Relaxed surfaces of HgTe2Na4 (P4/mmm)

Miller indices refer to the conventional cell with roughly a = 5.3 Å, c = 7.5 Å. A slab's termination, or an adsorbate's site, needn't be the most stable one. Unless it was free, the lattice is the bulk crystal's, which may come from another functional.

A (101) slab (8 Hg, 32 Na and 16 Te atoms), relaxed in r2SCAN:
56
Lattice="9.1355 0 0 0 10.5722 0 0 0 32.0652" pbc="T T F"
Hg 9.104 0 7.03
Na 6.043 0 8.628
Na 1.487 2.65 8.669
Na 6.045 5.286 8.651
Na 1.487 7.922 8.669
Te 7.608 2.647 9.487
Te 7.608 7.925 9.487
Te 2.958 0 9.566
Te 2.963 5.286 9.556
Na 9.079 0 10.628
Na 4.526 2.648 10.638
Na 9.092 5.286 10.616
Na 4.526 7.925 10.638
Hg 6.029 0 11.775
Hg 6.052 5.286 11.78
Na 7.614 2.642 12.749
Na 7.614 7.93 12.749
Na 2.971 0 12.771
Na 2.978 5.286 12.76
Te 9.092 0 13.871
Te 4.549 2.642 13.876
Te 9.097 5.286 13.868
Te 4.549 7.93 13.876
Na 1.479 2.643 14.94
Na 1.479 7.929 14.94
Na 6.076 0 14.987
Na 6.08 5.286 14.985
Hg 3.016 0 16.04
Hg 3.021 5.286 16.025
Na 9.091 0 17.08
Na 4.557 2.643 17.125
Na 9.096 5.286 17.078
Na 4.557 7.929 17.125
Te 6.075 0 18.197
Te 1.487 2.644 18.189
Te 6.08 5.286 18.194
Te 1.487 7.928 18.189
Na 3.059 0 19.305
Na 7.557 2.644 19.316
Na 3.065 5.286 19.294
Na 7.557 7.928 19.316
Hg 9.12 0 20.286
Hg 0.008 5.286 20.29
Na 6.08 0 21.45
Na 1.51 2.639 21.427
Na 6.093 5.286 21.437
Na 1.51 7.934 21.427
Te 3.073 0 22.509
Te 3.078 5.286 22.499
Te 7.563 2.639 22.578
Te 7.563 7.933 22.578
Na 9.127 0 23.414
Na 4.549 2.636 23.396
Na 9.128 5.286 23.437
Na 4.549 7.936 23.396
Hg 6.068 5.286 25.035

A (101) slab (4 Hg, 16 Na and 8 Te atoms), relaxed in r2SCAN with the first 14 atoms held:
28
Lattice="5.2861 0 0 0 9.1355 0 0 0 30.9934" pbc="T T F"
Na 2.643 4.546 11.733
Na 0 9.096 11.721
Te 2.643 1.489 12.805
Te 0 6.057 12.805
Na 0 3.017 13.889
Na 2.643 7.567 13.877
Hg 0 9.095 14.961
Na 2.643 1.487 16.045
Na 0 6.038 16.033
Te 0 2.998 17.117
Te 2.643 7.566 17.117
Na 2.643 4.508 18.188
Na 0 9.093 18.2
Hg 0 6.036 19.272
Na 0 3.017 7.6
Na 2.643 7.582 7.67
Te 2.643 4.569 8.433
Te 0 9.064 8.501
Na 2.643 1.492 9.572
Na 0 6.052 9.567
Hg 0 3.018 10.709
Na 0 2.987 20.345
Na 2.643 7.576 20.352
Te 0 9.123 21.431
Te 2.643 4.484 21.478
Na 2.643 1.467 22.353
Na 0 6.041 22.4
Hg 0 2.984 23.977

A (100) slab (6 Hg, 24 Na and 12 Te atoms), relaxed in r2SCAN:
42
Lattice="5.2861 0 0 0 14.9017 0 0 0 30.6783" pbc="T T F"
Na 0 5.708 7.62
Te 2.643 7.451 7.563
Na 0 9.194 7.62
Hg 0 0 9.372
Na 2.643 2.113 10.087
Te 0 3.758 10.141
Te 0 11.143 10.141
Na 2.643 12.788 10.087
Na 2.643 5.646 10.172
Hg 0 7.451 10.249
Na 2.643 9.255 10.172
Te 2.643 0 12.401
Na 0 1.851 12.625
Na 0 13.051 12.625
Na 0 5.55 12.772
Na 0 9.352 12.772
Te 2.643 7.451 12.909
Na 2.643 1.887 15.196
Na 2.643 13.015 15.196
Hg 0 0 15.251
Te 0 3.725 15.339
Te 0 11.176 15.339
Hg 0 7.451 15.427
Na 2.643 5.564 15.482
Na 2.643 9.338 15.482
Te 2.643 0 17.769
Na 0 1.901 17.906
Na 0 13 17.906
Na 0 5.6 18.054
Na 0 9.302 18.054
Te 2.643 7.451 18.277
Hg 0 0 20.429
Na 2.643 1.805 20.506
Te 0 3.692 20.537
Te 0 11.209 20.537
Na 2.643 13.097 20.506
Na 2.643 5.337 20.591
Na 2.643 9.564 20.591
Hg 0 7.451 21.306
Te 2.643 0 23.115
Na 0 1.743 23.058
Na 0 13.159 23.058

A (201) slab (5 Hg, 20 Na and 10 Te atoms), relaxed in r2SCAN with the first 12 atoms held:
35
Lattice="5.2861 0 0 0 15.8115 0 0 0 27.2749" pbc="T T F"
Te 2.643 6.138 11.766
Hg 0 14.044 11.766
Na 0 7.904 12.392
Na 2.643 15.81 12.392
Te 0 1.744 13.011
Na 2.643 3.489 13.63
Na 0 11.395 13.63
Hg 0 5.255 14.257
Te 2.643 13.161 14.257
Na 2.643 7.02 14.883
Na 0 14.926 14.883
Te 0 8.766 15.502
Na 2.643 1.666 7.646
Te 0 3.315 8.201
Na 2.643 4.867 8.792
Hg 0 7.042 8.829
Na 0 13.149 8.78
Te 2.643 14.821 9.205
Na 0 0.769 9.918
Na 2.643 8.883 10.129
Te 0 10.497 10.591
Na 0 4.296 11.145
Na 2.643 12.293 11.175
Na 0 2.579 16.087
Na 2.643 10.559 16.181
Hg 0 12.368 16.666
Te 2.643 4.353 16.778
Na 0 6.01 17.236
Na 2.643 14.078 17.369
Te 0 0.074 17.972
Na 2.643 1.701 18.462
Na 0 9.978 18.605
Te 2.643 11.508 19.245
Hg 0 3.611 19.603
Na 0 13.216 19.727

A (112) slab (4 Hg, 16 Na and 8 Te atoms), relaxed in r2SCAN:
28
Lattice="7.4757 0 0 0 10.5547 0 0 0 22.7509" pbc="T T F"
Hg 0 5.232 6.944
Na 2.044 2.621 7.499
Na 5.432 2.621 7.499
Te 3.738 10.502 7.526
Te 3.738 5.275 7.577
Na 2.056 7.88 7.559
Na 5.419 7.88 7.559
Te 0 2.655 9.918
Te 0 7.839 9.934
Na 1.879 10.51 10.036
Na 5.596 10.51 10.036
Na 1.876 5.261 10.09
Na 5.6 5.261 10.09
Hg 3.738 2.598 10.183
Hg 0 10.534 12.568
Na 1.859 2.622 12.715
Na 5.617 2.622 12.715
Na 1.862 7.871 12.661
Na 5.614 7.871 12.661
Te 3.738 5.293 12.817
Te 3.738 10.477 12.833
Te 0 2.63 15.225
Na 1.682 5.252 15.191
Na 5.794 5.252 15.191
Te 0 7.856 15.174
Na 1.694 10.51 15.252
Na 5.782 10.51 15.252
Hg 3.738 7.9 15.806
